Relaxed structures from a DFT study of the reaction SiH2Cl2(g) → SiH2Cl* + Cl* (dissociative adsorption) at two neighbouring rebonded atoms at a step's foot (bare Ge and bare Ge) on otherwise H-covered Si(001)-2×1 with rebonded SB steps

They can include metastable forms and reference structures, such as a clean host or a free molecule. Learned potentials proposed many of the starting structures, and made any amorphous part.

A slab (Cl2Ge2H92Si203), relaxed in r2SCAN+rVV10 with the first 128 atoms held:
299
Lattice="15.3748 0 0 0 30.7495 0 0 0 25" pbc="T T F"
H 1.922 0.789 6
H 5.766 0.789 6
H 9.609 0.789 6
H 13.453 0.789 6
H 1.922 3.055 6
H 5.766 3.055 6
H 9.609 3.055 6
H 13.453 3.055 6
H 1.922 4.633 6
H 5.766 4.633 6
H 9.609 4.633 6
H 13.453 4.633 6
H 1.922 6.899 6
H 5.766 6.899 6
H 9.609 6.899 6
H 13.453 6.899 6
H 1.922 8.476 6
H 5.766 8.476 6
H 9.609 8.476 6
H 13.453 8.476 6
H 1.922 10.742 6
H 5.766 10.742 6
H 9.609 10.742 6
H 13.453 10.742 6
H 1.922 12.32 6
H 5.766 12.32 6
H 9.609 12.32 6
H 13.453 12.32 6
H 1.922 14.586 6
H 5.766 14.586 6
H 9.609 14.586 6
H 13.453 14.586 6
H 1.922 16.164 6
H 5.766 16.164 6
H 9.609 16.164 6
H 13.453 16.164 6
H 1.922 18.43 6
H 5.766 18.43 6
H 9.609 18.43 6
H 13.453 18.43 6
H 1.922 20.007 6
H 5.766 20.007 6
H 9.609 20.007 6
H 13.453 20.007 6
H 1.922 22.273 6
H 5.766 22.273 6
H 9.609 22.273 6
H 13.453 22.273 6
H 1.922 23.851 6
H 5.766 23.851 6
H 9.609 23.851 6
H 13.453 23.851 6
H 1.922 26.117 6
H 5.766 26.117 6
H 9.609 26.117 6
H 13.453 26.117 6
H 1.922 27.695 6
H 5.766 27.695 6
H 9.609 27.695 6
H 13.453 27.695 6
H 1.922 29.961 6
H 5.766 29.961 6
H 9.609 29.961 6
H 13.453 29.961 6
Si 1.922 1.922 6.968
Si 5.766 1.922 6.968
Si 9.609 1.922 6.968
Si 13.453 1.922 6.968
Si 1.922 5.766 6.968
Si 5.766 5.766 6.968
Si 9.609 5.766 6.968
Si 13.453 5.766 6.968
Si 1.922 9.609 6.968
Si 5.766 9.609 6.968
Si 9.609 9.609 6.968
Si 13.453 9.609 6.968
Si 1.922 13.453 6.968
Si 5.766 13.453 6.968
Si 9.609 13.453 6.968
Si 13.453 13.453 6.968
Si 1.922 17.297 6.968
Si 5.766 17.297 6.968
Si 9.609 17.297 6.968
Si 13.453 17.297 6.968
Si 1.922 21.14 6.968
Si 5.766 21.14 6.968
Si 9.609 21.14 6.968
Si 13.453 21.14 6.968
Si 1.922 24.984 6.968
Si 5.766 24.984 6.968
Si 9.609 24.984 6.968
Si 13.453 24.984 6.968
Si 1.922 28.828 6.968
Si 5.766 28.828 6.968
Si 9.609 28.828 6.968
Si 13.453 28.828 6.968
Si 0 1.922 8.327
Si 3.844 1.922 8.327
Si 7.687 1.922 8.327
Si 11.531 1.922 8.327
Si 0 5.766 8.327
Si 3.844 5.766 8.327
Si 7.687 5.766 8.327
Si 11.531 5.766 8.327
Si 0 9.609 8.327
Si 3.844 9.609 8.327
Si 7.687 9.609 8.327
Si 11.531 9.609 8.327
Si 0 13.453 8.327
Si 3.844 13.453 8.327
Si 7.687 13.453 8.327
Si 11.531 13.453 8.327
Si 0 17.297 8.327
Si 3.844 17.297 8.327
Si 7.687 17.297 8.327
Si 11.531 17.297 8.327
Si 0 21.14 8.327
Si 3.844 21.14 8.327
Si 7.687 21.14 8.327
Si 11.531 21.14 8.327
Si 0 24.984 8.327
Si 3.844 24.984 8.327
Si 7.687 24.984 8.327
Si 11.531 24.984 8.327
Si 0 28.828 8.327
Si 3.844 28.828 8.327
Si 7.687 28.828 8.327
Si 11.531 28.828 8.327
Si -0.001 3.844 9.629
Si 3.841 3.843 9.629
Si 7.688 3.843 9.63
Si 11.533 3.843 9.629
Si 3.856 11.525 9.619
Si 7.682 11.527 9.62
Si 11.559 11.526 9.623
Si 15.339 11.528 9.621
Si 3.863 26.911 9.616
Si 7.668 26.911 9.615
Si 11.551 26.911 9.615
Si 15.355 26.911 9.615
Si 3.864 15.382 9.668
Si 7.666 15.381 9.67
Si 11.561 15.382 9.67
Si 15.346 15.38 9.669
Si 3.876 19.219 9.711
Si 7.655 19.219 9.71
Si 11.566 19.22 9.709
Si 15.342 19.219 9.709
Si 3.868 23.057 9.669
Si 7.662 23.057 9.668
Si 11.557 23.057 9.668
Si 15.35 23.057 9.668
Si 3.833 7.713 9.785
Si 7.69 7.716 9.787
Si 11.548 7.712 9.789
Si 15.367 7.717 9.794
Si 3.845 30.719 9.795
Si 7.685 30.719 9.795
Si 11.533 30.719 9.794
Si 15.372 30.719 9.794
Si 1.92 3.843 10.944
Si 5.764 3.836 10.941
Si 9.611 3.84 10.943
Si 13.453 3.846 10.946
Si 1.912 11.496 10.868
Si 9.616 11.507 10.893
Si 1.922 26.94 10.869
Si 9.609 26.942 10.868
Si 5.775 11.587 10.958
Si 13.445 11.566 10.985
Si 1.918 15.38 10.953
Si 9.614 15.388 10.953
Si 1.921 19.218 11.006
Si 9.611 19.225 11.003
Si 1.922 23.056 10.953
Si 9.61 23.06 10.951
Si 5.765 26.858 10.957
Si 13.453 26.858 10.957
Si 5.763 15.439 11.067
Si 13.453 15.418 11.081
Si 5.765 23.011 11.072
Si 13.454 23.011 11.072
Si 5.757 7.748 11.218
Si 9.618 7.746 11.213
Si 1.917 7.756 11.233
Si 5.765 19.222 11.174
Si 13.455 19.22 11.172
Si 1.921 30.679 11.234
Si 5.765 30.658 11.245
Si 9.61 30.679 11.234
Si 13.453 30.66 11.245
Si 13.458 7.797 11.256
Si 1.908 13.393 12.161
Si 9.651 13.413 12.182
Si 1.922 25.043 12.161
Si 9.609 25.046 12.16
Si 5.75 13.485 12.339
Si 1.919 17.269 12.304
Si 9.616 17.279 12.303
Si 1.922 21.168 12.304
Si 9.61 21.174 12.302
Si 5.765 24.968 12.338
Si 13.453 24.968 12.337
Si 1.92 2.009 12.429
Si 5.765 2.001 12.427
Si 9.61 2.009 12.429
Si 13.453 2.004 12.426
Si 1.919 5.677 12.428
Si 5.76 5.674 12.423
Si 9.613 5.677 12.423
Si 13.454 5.692 12.42
Si 13.429 13.465 12.355
Si 1.907 9.847 12.523
Si 5.695 9.83 12.532
Si 9.801 9.806 12.508
Si 1.922 28.588 12.525
Si 9.609 28.59 12.524
Si 13.399 9.88 12.592
Si 5.764 17.278 12.558
Si 13.453 17.274 12.552
Si 5.765 21.168 12.556
Si 13.454 21.167 12.554
Si 5.765 28.558 12.559
Si 13.453 28.559 12.559
Ge 7.772 10.697 13.426
Si 7.756 13.25 13.546
Si 3.844 2.636 13.642
Si 7.686 2.639 13.64
Si 11.534 2.639 13.642
Si 15.372 2.639 13.642
Si 3.841 5.047 13.642
Si 7.686 5.051 13.632
Si 11.537 5.05 13.638
Si 15.369 5.05 13.64
Si 0.05 13.122 13.567
Si 3.77 13.141 13.568
Si 11.471 13.117 13.627
Si 0.062 25.304 13.567
Si 3.781 25.304 13.567
Si 7.75 25.308 13.566
Si 11.469 25.308 13.566
Si 0.002 10.616 13.727
Si 3.796 10.646 13.736
Si 0.024 27.803 13.736
Si 3.82 27.802 13.736
Si 7.711 27.805 13.736
Si 11.508 27.805 13.735
Si 0.113 17.179 13.803
Si 3.725 17.183 13.805
Si 7.806 17.209 13.8
Si 11.42 17.202 13.805
Si 0.115 21.257 13.803
Si 3.728 21.258 13.804
Si 7.804 21.269 13.802
Si 11.417 21.268 13.802
Ge 11.532 10.502 14.138
Si 0.702 15.061 14.897
Si 3.123 15.073 14.904
Si 8.431 15.128 14.926
Si 10.85 15.093 14.897
Si 0.711 23.37 14.9
Si 3.132 23.371 14.901
Si 8.4 23.378 14.901
Si 10.821 23.378 14.9
H -0.001 2.113 15.04
H 3.844 2.11 15.04
H 7.686 2.122 15.041
H 11.532 2.116 15.041
H 3.848 5.576 15.039
H 7.678 5.581 15.027
H 11.53 5.576 15.039
H 15.372 5.576 15.038
H 9.752 7.841 14.971
Si 0.713 19.218 14.98
Si 3.127 19.221 14.981
Si 8.407 19.24 14.982
Si 10.821 19.237 14.979
H 0.05 10.137 15.142
H 3.815 10.141 15.14
H 0.039 28.294 15.146
H 3.804 28.294 15.146
H 7.727 28.296 15.145
H 11.491 28.297 15.145
Cl 8.052 9.898 16.084
Si 9.522 8.426 16.302
H 0.224 15.069 16.313
H 3.612 15.067 16.316
H 7.915 15.101 16.327
H 11.315 15.12 16.317
H 0.227 23.37 16.314
H 3.616 23.37 16.314
H 7.914 23.375 16.313
H 11.306 23.376 16.313
H 0.22 19.22 16.39
H 3.621 19.22 16.391
H 7.909 19.232 16.39
H 11.314 19.235 16.389
H 10.669 9.049 16.968
Cl 8.739 6.993 17.528

A slab (Cl2Ge2H92Si203), relaxed in r2SCAN+rVV10 with the first 128 atoms held:
299
Lattice="15.3748 0 0 0 30.7495 0 0 0 25" pbc="T T F"
H 1.922 0.789 6
H 5.766 0.789 6
H 9.609 0.789 6
H 13.453 0.789 6
H 1.922 3.055 6
H 5.766 3.055 6
H 9.609 3.055 6
H 13.453 3.055 6
H 1.922 4.633 6
H 5.766 4.633 6
H 9.609 4.633 6
H 13.453 4.633 6
H 1.922 6.899 6
H 5.766 6.899 6
H 9.609 6.899 6
H 13.453 6.899 6
H 1.922 8.476 6
H 5.766 8.476 6
H 9.609 8.476 6
H 13.453 8.476 6
H 1.922 10.742 6
H 5.766 10.742 6
H 9.609 10.742 6
H 13.453 10.742 6
H 1.922 12.32 6
H 5.766 12.32 6
H 9.609 12.32 6
H 13.453 12.32 6
H 1.922 14.586 6
H 5.766 14.586 6
H 9.609 14.586 6
H 13.453 14.586 6
H 1.922 16.164 6
H 5.766 16.164 6
H 9.609 16.164 6
H 13.453 16.164 6
H 1.922 18.43 6
H 5.766 18.43 6
H 9.609 18.43 6
H 13.453 18.43 6
H 1.922 20.007 6
H 5.766 20.007 6
H 9.609 20.007 6
H 13.453 20.007 6
H 1.922 22.273 6
H 5.766 22.273 6
H 9.609 22.273 6
H 13.453 22.273 6
H 1.922 23.851 6
H 5.766 23.851 6
H 9.609 23.851 6
H 13.453 23.851 6
H 1.922 26.117 6
H 5.766 26.117 6
H 9.609 26.117 6
H 13.453 26.117 6
H 1.922 27.695 6
H 5.766 27.695 6
H 9.609 27.695 6
H 13.453 27.695 6
H 1.922 29.961 6
H 5.766 29.961 6
H 9.609 29.961 6
H 13.453 29.961 6
Si 1.922 1.922 6.968
Si 5.766 1.922 6.968
Si 9.609 1.922 6.968
Si 13.453 1.922 6.968
Si 1.922 5.766 6.968
Si 5.766 5.766 6.968
Si 9.609 5.766 6.968
Si 13.453 5.766 6.968
Si 1.922 9.609 6.968
Si 5.766 9.609 6.968
Si 9.609 9.609 6.968
Si 13.453 9.609 6.968
Si 1.922 13.453 6.968
Si 5.766 13.453 6.968
Si 9.609 13.453 6.968
Si 13.453 13.453 6.968
Si 1.922 17.297 6.968
Si 5.766 17.297 6.968
Si 9.609 17.297 6.968
Si 13.453 17.297 6.968
Si 1.922 21.14 6.968
Si 5.766 21.14 6.968
Si 9.609 21.14 6.968
Si 13.453 21.14 6.968
Si 1.922 24.984 6.968
Si 5.766 24.984 6.968
Si 9.609 24.984 6.968
Si 13.453 24.984 6.968
Si 1.922 28.828 6.968
Si 5.766 28.828 6.968
Si 9.609 28.828 6.968
Si 13.453 28.828 6.968
Si 0 1.922 8.327
Si 3.844 1.922 8.327
Si 7.687 1.922 8.327
Si 11.531 1.922 8.327
Si 0 5.766 8.327
Si 3.844 5.766 8.327
Si 7.687 5.766 8.327
Si 11.531 5.766 8.327
Si 0 9.609 8.327
Si 3.844 9.609 8.327
Si 7.687 9.609 8.327
Si 11.531 9.609 8.327
Si 0 13.453 8.327
Si 3.844 13.453 8.327
Si 7.687 13.453 8.327
Si 11.531 13.453 8.327
Si 0 17.297 8.327
Si 3.844 17.297 8.327
Si 7.687 17.297 8.327
Si 11.531 17.297 8.327
Si 0 21.14 8.327
Si 3.844 21.14 8.327
Si 7.687 21.14 8.327
Si 11.531 21.14 8.327
Si 0 24.984 8.327
Si 3.844 24.984 8.327
Si 7.687 24.984 8.327
Si 11.531 24.984 8.327
Si 0 28.828 8.327
Si 3.844 28.828 8.327
Si 7.687 28.828 8.327
Si 11.531 28.828 8.327
Si 0.002 3.843 9.63
Si 3.844 3.844 9.629
Si 7.686 3.843 9.629
Si 11.53 3.843 9.63
Si 3.881 11.527 9.621
Si 7.661 11.526 9.623
Si 11.534 11.527 9.621
Si 15.363 11.525 9.617
Si 3.863 26.911 9.615
Si 7.668 26.911 9.615
Si 11.551 26.911 9.616
Si 15.355 26.911 9.616
Si 3.873 15.381 9.668
Si 7.658 15.382 9.669
Si 11.553 15.381 9.669
Si 15.356 15.382 9.667
Si 3.877 19.219 9.71
Si 7.653 19.219 9.709
Si 11.564 19.219 9.711
Si 15.343 19.219 9.711
Si 3.868 23.057 9.668
Si 7.662 23.057 9.668
Si 11.556 23.057 9.668
Si 15.35 23.057 9.669
Si 0.01 7.712 9.785
Si 3.852 7.717 9.795
Si 7.672 7.712 9.79
Si 11.527 7.716 9.788
Si 3.846 30.719 9.794
Si 7.685 30.719 9.794
Si 11.533 30.719 9.795
Si 15.373 30.719 9.795
Si 1.923 3.843 10.944
Si 5.765 3.845 10.945
Si 9.608 3.841 10.943
Si 13.453 3.837 10.942
Si 1.932 11.496 10.867
Si 9.6 11.5 10.9
Si 1.922 26.94 10.869
Si 9.609 26.942 10.868
Si 5.775 11.564 10.986
Si 13.444 11.586 10.955
Si 1.926 15.38 10.953
Si 9.605 15.385 10.953
Si 1.923 19.219 11.006
Si 9.608 19.223 11.004
Si 1.922 23.056 10.953
Si 9.609 23.06 10.951
Si 5.765 26.858 10.957
Si 13.453 26.858 10.957
Si 5.766 15.418 11.079
Si 13.456 15.44 11.064
Si 5.765 23.011 11.072
Si 13.453 23.011 11.072
Si 9.601 7.747 11.218
Si 13.461 7.746 11.217
Si 1.926 7.756 11.232
Si 5.764 19.219 11.173
Si 13.453 19.222 11.174
Si 1.922 30.679 11.234
Si 5.765 30.66 11.245
Si 9.609 30.68 11.234
Si 13.453 30.659 11.245
Si 5.761 7.797 11.256
Si 1.936 13.392 12.16
Si 9.567 13.411 12.182
Si 1.922 25.044 12.161
Si 9.609 25.046 12.16
Si 13.472 13.486 12.333
Si 1.925 17.269 12.303
Si 9.603 17.277 12.302
Si 1.923 21.168 12.304
Si 9.608 21.173 12.302
Si 5.766 24.968 12.337
Si 13.453 24.968 12.338
Si 1.923 2.009 12.429
Si 5.766 2.004 12.425
Si 9.608 2.009 12.429
Si 13.453 2.001 12.428
Si 1.924 5.677 12.428
Si 5.765 5.691 12.419
Si 9.604 5.676 12.423
Si 13.455 5.674 12.427
Si 5.79 13.465 12.353
Si 1.936 9.847 12.523
Si 9.418 9.804 12.525
Si 13.525 9.83 12.528
Si 1.922 28.589 12.525
Si 9.609 28.59 12.524
Si 5.822 9.877 12.594
Si 5.766 17.273 12.551
Si 13.456 17.278 12.558
Si 5.765 21.167 12.554
Si 13.454 21.168 12.556
Si 5.765 28.559 12.558
Si 13.453 28.558 12.559
Ge 11.454 10.696 13.42
Si 11.468 13.251 13.539
Si 0 2.636 13.642
Si 3.846 2.64 13.641
Si 7.684 2.641 13.642
Si 11.531 2.64 13.641
Si 0.002 5.046 13.642
Si 3.849 5.051 13.64
Si 7.681 5.052 13.639
Si 11.528 5.052 13.637
Si 0.074 13.142 13.567
Si 3.795 13.122 13.566
Si 7.745 13.113 13.624
Si 0.063 25.304 13.567
Si 3.782 25.304 13.567
Si 7.75 25.308 13.566
Si 11.469 25.307 13.566
Si 0.047 10.647 13.736
Si 3.842 10.615 13.727
Si 0.024 27.803 13.736
Si 3.821 27.803 13.736
Si 7.711 27.805 13.735
Si 11.507 27.805 13.735
Si 0.119 17.183 13.804
Si 3.731 17.179 13.803
Si 7.799 17.202 13.806
Si 11.413 17.208 13.8
Si 0.117 21.258 13.804
Si 3.729 21.257 13.803
Si 7.802 21.268 13.802
Si 11.415 21.268 13.801
Ge 7.678 10.494 14.156
Si 0.721 15.073 14.903
Si 3.142 15.061 14.895
Si 8.37 15.09 14.892
Si 10.79 15.126 14.925
Si 0.713 23.371 14.901
Si 3.133 23.37 14.9
Si 8.399 23.378 14.9
Si 10.818 23.378 14.9
H 0 2.111 15.04
H 3.845 2.113 15.039
H 7.685 2.114 15.039
H 11.531 2.118 15.04
H 3.846 5.576 15.038
H 7.688 5.578 15.037
H 11.531 5.581 15.034
H 15.372 5.575 15.039
Si 0.717 19.221 14.981
Si 3.132 19.218 14.979
Si 8.398 19.237 14.979
Si 10.812 19.239 14.982
H 0.025 10.142 15.141
H 3.794 10.138 15.142
H 0.039 28.294 15.146
H 3.805 28.295 15.145
H 7.727 28.296 15.145
H 11.492 28.296 15.145
H 9.61 12.128 15.898
Cl 11.259 9.758 16.019
H 0.232 15.067 16.314
H 3.62 15.069 16.311
H 7.908 15.111 16.315
H 11.303 15.093 16.327
H 0.228 23.37 16.314
H 3.617 23.37 16.313
H 7.913 23.375 16.313
H 11.304 23.375 16.313
H 0.224 19.219 16.391
H 3.624 19.219 16.389
H 7.906 19.235 16.39
H 11.311 19.231 16.39
Si 9.984 11.142 16.924
H 8.89 10.379 17.537
Cl 11.059 12.092 18.372

A slab (Cl2Ge2H92Si203), relaxed in r2SCAN+rVV10 with the first 128 atoms held:
299
Lattice="15.3748 0 0 0 30.7495 0 0 0 25" pbc="T T F"
H 1.922 0.789 6
H 5.766 0.789 6
H 9.609 0.789 6
H 13.453 0.789 6
H 1.922 3.055 6
H 5.766 3.055 6
H 9.609 3.055 6
H 13.453 3.055 6
H 1.922 4.633 6
H 5.766 4.633 6
H 9.609 4.633 6
H 13.453 4.633 6
H 1.922 6.899 6
H 5.766 6.899 6
H 9.609 6.899 6
H 13.453 6.899 6
H 1.922 8.476 6
H 5.766 8.476 6
H 9.609 8.476 6
H 13.453 8.476 6
H 1.922 10.742 6
H 5.766 10.742 6
H 9.609 10.742 6
H 13.453 10.742 6
H 1.922 12.32 6
H 5.766 12.32 6
H 9.609 12.32 6
H 13.453 12.32 6
H 1.922 14.586 6
H 5.766 14.586 6
H 9.609 14.586 6
H 13.453 14.586 6
H 1.922 16.164 6
H 5.766 16.164 6
H 9.609 16.164 6
H 13.453 16.164 6
H 1.922 18.43 6
H 5.766 18.43 6
H 9.609 18.43 6
H 13.453 18.43 6
H 1.922 20.007 6
H 5.766 20.007 6
H 9.609 20.007 6
H 13.453 20.007 6
H 1.922 22.273 6
H 5.766 22.273 6
H 9.609 22.273 6
H 13.453 22.273 6
H 1.922 23.851 6
H 5.766 23.851 6
H 9.609 23.851 6
H 13.453 23.851 6
H 1.922 26.117 6
H 5.766 26.117 6
H 9.609 26.117 6
H 13.453 26.117 6
H 1.922 27.695 6
H 5.766 27.695 6
H 9.609 27.695 6
H 13.453 27.695 6
H 1.922 29.961 6
H 5.766 29.961 6
H 9.609 29.961 6
H 13.453 29.961 6
Si 1.922 1.922 6.968
Si 5.766 1.922 6.968
Si 9.609 1.922 6.968
Si 13.453 1.922 6.968
Si 1.922 5.766 6.968
Si 5.766 5.766 6.968
Si 9.609 5.766 6.968
Si 13.453 5.766 6.968
Si 1.922 9.609 6.968
Si 5.766 9.609 6.968
Si 9.609 9.609 6.968
Si 13.453 9.609 6.968
Si 1.922 13.453 6.968
Si 5.766 13.453 6.968
Si 9.609 13.453 6.968
Si 13.453 13.453 6.968
Si 1.922 17.297 6.968
Si 5.766 17.297 6.968
Si 9.609 17.297 6.968
Si 13.453 17.297 6.968
Si 1.922 21.14 6.968
Si 5.766 21.14 6.968
Si 9.609 21.14 6.968
Si 13.453 21.14 6.968
Si 1.922 24.984 6.968
Si 5.766 24.984 6.968
Si 9.609 24.984 6.968
Si 13.453 24.984 6.968
Si 1.922 28.828 6.968
Si 5.766 28.828 6.968
Si 9.609 28.828 6.968
Si 13.453 28.828 6.968
Si 0 1.922 8.327
Si 3.844 1.922 8.327
Si 7.687 1.922 8.327
Si 11.531 1.922 8.327
Si 0 5.766 8.327
Si 3.844 5.766 8.327
Si 7.687 5.766 8.327
Si 11.531 5.766 8.327
Si 0 9.609 8.327
Si 3.844 9.609 8.327
Si 7.687 9.609 8.327
Si 11.531 9.609 8.327
Si 0 13.453 8.327
Si 3.844 13.453 8.327
Si 7.687 13.453 8.327
Si 11.531 13.453 8.327
Si 0 17.297 8.327
Si 3.844 17.297 8.327
Si 7.687 17.297 8.327
Si 11.531 17.297 8.327
Si 0 21.14 8.327
Si 3.844 21.14 8.327
Si 7.687 21.14 8.327
Si 11.531 21.14 8.327
Si 0 24.984 8.327
Si 3.844 24.984 8.327
Si 7.687 24.984 8.327
Si 11.531 24.984 8.327
Si 0 28.828 8.327
Si 3.844 28.828 8.327
Si 7.687 28.828 8.327
Si 11.531 28.828 8.327
Si 0.001 3.843 9.63
Si 3.843 3.843 9.63
Si 7.687 3.843 9.629
Si 11.531 3.843 9.63
Si 3.866 11.528 9.615
Si 7.674 11.524 9.627
Si 11.545 11.525 9.626
Si 15.354 11.528 9.615
Si 3.863 26.911 9.615
Si 7.668 26.911 9.615
Si 11.551 26.911 9.615
Si 15.355 26.911 9.615
Si 3.867 15.382 9.667
Si 7.661 15.381 9.67
Si 11.557 15.381 9.669
Si 15.352 15.382 9.667
Si 3.876 19.219 9.711
Si 7.654 19.219 9.71
Si 11.565 19.219 9.71
Si 15.343 19.219 9.71
Si 3.868 23.057 9.668
Si 7.662 23.057 9.668
Si 11.556 23.057 9.668
Si 15.35 23.057 9.668
Si 0.003 7.714 9.788
Si 3.841 7.713 9.788
Si 7.681 7.715 9.79
Si 11.537 7.715 9.791
Si 3.846 30.719 9.794
Si 7.685 30.719 9.794
Si 11.533 30.719 9.794
Si 15.373 30.719 9.794
Si 1.922 3.842 10.944
Si 5.765 3.84 10.944
Si 9.609 3.837 10.943
Si 13.453 3.84 10.944
Si 1.923 11.498 10.864
Si 9.61 11.498 10.906
Si 1.922 26.94 10.869
Si 9.609 26.941 10.868
Si 5.771 11.58 10.964
Si 13.449 11.58 10.963
Si 1.922 15.382 10.954
Si 9.61 15.389 10.954
Si 1.922 19.219 11.007
Si 9.609 19.224 11.003
Si 1.922 23.056 10.953
Si 9.609 23.06 10.951
Si 5.765 26.858 10.957
Si 13.453 26.858 10.957
Si 5.763 15.432 11.072
Si 13.456 15.433 11.071
Si 5.765 23.011 11.072
Si 13.453 23.011 11.072
Si 9.609 7.738 11.222
Si 1.922 7.755 11.232
Si 5.757 7.766 11.234
Si 13.461 7.767 11.235
Si 5.765 19.221 11.174
Si 13.454 19.222 11.173
Si 1.922 30.678 11.234
Si 5.765 30.659 11.245
Si 9.609 30.679 11.234
Si 13.453 30.659 11.245
Si 1.922 13.393 12.159
Si 9.609 13.411 12.18
Si 1.922 25.043 12.161
Si 9.609 25.046 12.16
Si 5.76 13.477 12.341
Si 13.459 13.477 12.339
Si 1.922 17.27 12.305
Si 9.609 17.279 12.305
Si 1.922 21.168 12.304
Si 9.609 21.174 12.302
Si 5.765 24.968 12.338
Si 13.453 24.968 12.338
Si 1.922 2.008 12.428
Si 5.765 2.002 12.427
Si 9.609 2.007 12.43
Si 13.453 2.002 12.427
Si 1.922 5.676 12.429
Si 5.763 5.68 12.425
Si 9.609 5.669 12.426
Si 13.455 5.68 12.425
Si 1.922 9.847 12.517
Si 9.607 9.8 12.528
Si 5.726 9.854 12.541
Si 13.488 9.855 12.541
Si 1.922 28.588 12.525
Si 9.609 28.589 12.524
Si 5.764 17.276 12.557
Si 13.454 17.278 12.556
Si 5.765 21.168 12.555
Si 13.453 21.168 12.555
Si 5.765 28.558 12.559
Si 13.453 28.558 12.559
Si -0.001 2.636 13.642
Si 3.845 2.636 13.642
Si 7.685 2.637 13.642
Si 11.533 2.637 13.642
Si -0.001 5.047 13.642
Si 3.844 5.047 13.643
Si 7.684 5.049 13.641
Si 11.533 5.049 13.639
Si 0.065 13.131 13.568
Si 3.778 13.13 13.569
Si 7.744 13.198 13.574
Si 11.476 13.203 13.573
Si 0.062 25.304 13.567
Si 3.781 25.304 13.567
Si 7.75 25.308 13.566
Si 11.469 25.308 13.566
Si 0.034 10.629 13.728
Si 3.808 10.629 13.731
Si 0.024 27.802 13.736
Si 3.82 27.802 13.736
Si 7.711 27.805 13.736
Si 11.507 27.805 13.735
Ge 7.688 10.63 13.752
Ge 11.526 10.63 13.759
Si 0.116 17.181 13.805
Si 3.728 17.181 13.805
Si 7.803 17.205 13.805
Si 11.416 17.207 13.804
Si 0.116 21.257 13.804
Si 3.728 21.257 13.804
Si 7.803 21.268 13.802
Si 11.416 21.269 13.802
Si 0.711 15.066 14.901
Si 3.132 15.066 14.902
Si 8.4 15.109 14.917
Si 10.822 15.112 14.916
Si 0.712 23.37 14.901
Si 3.132 23.37 14.901
Si 8.399 23.378 14.901
Si 10.819 23.379 14.901
H 0 2.11 15.04
H 3.844 2.11 15.04
H 7.686 2.112 15.04
H 11.532 2.114 15.04
H 3.845 5.574 15.04
H 7.688 5.579 15.037
H 11.53 5.578 15.036
H 15.373 5.574 15.04
Si 0.714 19.219 14.981
Si 3.129 19.219 14.981
Si 8.402 19.238 14.982
Si 10.817 19.239 14.982
H 0.045 10.134 15.136
H 3.797 10.132 15.138
H 0.04 28.294 15.146
H 3.804 28.294 15.146
H 7.727 28.296 15.145
H 11.491 28.296 15.145
H 9.563 9.347 15.804
H 0.226 15.066 16.314
H 3.617 15.066 16.315
H 7.906 15.101 16.327
H 11.32 15.108 16.324
H 0.227 23.37 16.314
H 3.617 23.37 16.314
H 7.913 23.376 16.313
H 11.305 23.376 16.313
H 0.221 19.219 16.391
H 3.623 19.219 16.391
H 7.907 19.234 16.391
H 11.313 19.235 16.391
Cl 9.684 12.01 16.896
Si 10.109 10.007 17.005
H 11.561 9.844 17.183
Cl 9.171 9.217 18.641
